Relaxed point defects in Ba2AlTaO6 (Fm-3m)

Each is one defect in a periodic cell, named by the atoms that it adds and removes. Nearby atoms may have rearranged, and its site needn't be the most stable one. Unless it was free, the lattice is the bulk crystal's, which may come from another functional.

One O vacancy (Al8Ba16O47Ta8), relaxed in r2SCAN:
79
Lattice="7.9738 0 -7.9738 -7.9738 -7.9738 0 0 7.9738 -7.9738" pbc="T T T"
O -0.022 0 -13.968
Ba 1.992 1.974 -13.974
O 3.985 3.985 -13.972
Ba 5.976 5.975 -13.949
O -0.001 -2.01 -11.961
Ta 0.002 0 -11.961
O 2.012 0 -11.97
Al 3.986 0 -11.959
O -0.001 2.01 -11.961
O 3.985 1.976 -11.963
Al 0.003 3.987 -11.961
O 1.975 3.987 -11.961
Ta 3.977 3.987 -11.961
O 5.995 3.987 -11.961
O 3.985 5.998 -11.959
O -2.017 0 -11.948
O -0.001 -3.988 -9.984
Ba -1.983 -2.003 -9.977
Ba 1.993 -1.998 -9.972
O -3.991 0 -9.965
O 0.013 0 -9.955
O 3.984 0 -9.983
Ba -1.983 2.003 -9.977
Ba 1.993 1.998 -9.972
Ba 5.976 1.999 -9.973
O -0.001 3.988 -9.984
O 3.985 3.989 -9.95
Ba 1.992 6 -9.947
O -0.022 -5.994 -7.974
O -2.017 -3.974 -7.974
Ta 0.002 -3.987 -7.974
O 2.012 -3.996 -7.974
Al 3.986 -3.985 -7.974
O -3.991 -1.991 -7.974
O 0.013 -1.981 -7.974
O 3.984 -2.01 -7.974
Ta -3.915 0 -7.974
O -1.913 0 -7.974
Al 0.025 0 -7.974
O 1.977 0 -7.974
Ta 3.979 0 -7.974
O 5.987 0 -7.974
Al 7.91 0 -7.974
O -3.991 1.991 -7.974
O 0.013 1.981 -7.974
O 3.984 2.01 -7.974
O -2.017 3.974 -7.974
Ta 0.002 3.987 -7.974
O 2.012 3.996 -7.974
Al 3.986 3.985 -7.974
O -0.022 5.994 -7.974
Ba -1.998 -5.975 -5.975
O -3.989 -3.985 -5.998
O -0.001 -3.988 -5.964
Ba -5.981 -1.974 -6
Ba -1.983 -2.003 -5.97
Ba 1.993 -1.998 -5.976
O -3.991 0 -5.983
O 0.013 0 -5.993
O 3.984 0 -5.964
Ba -1.983 2.003 -5.97
Ba 1.993 1.998 -5.976
O -0.001 3.988 -5.964
O -3.989 -5.998 -3.985
Al -7.971 -3.987 -3.987
O -5.999 -3.987 -3.987
Ta -3.997 -3.987 -3.987
O -1.979 -3.987 -3.987
O -3.989 -1.976 -3.989
O -0.001 -2.01 -3.986
O -2.017 0 -3.999
Ta 0.002 0 -3.987
O 2.012 0 -3.978
Al 3.986 0 -3.989
O -0.001 2.01 -3.986
Ba -5.981 -6 -1.974
O -3.989 -3.989 -1.976
Ba -1.998 -1.999 -1.999
O -0.022 0 -1.98
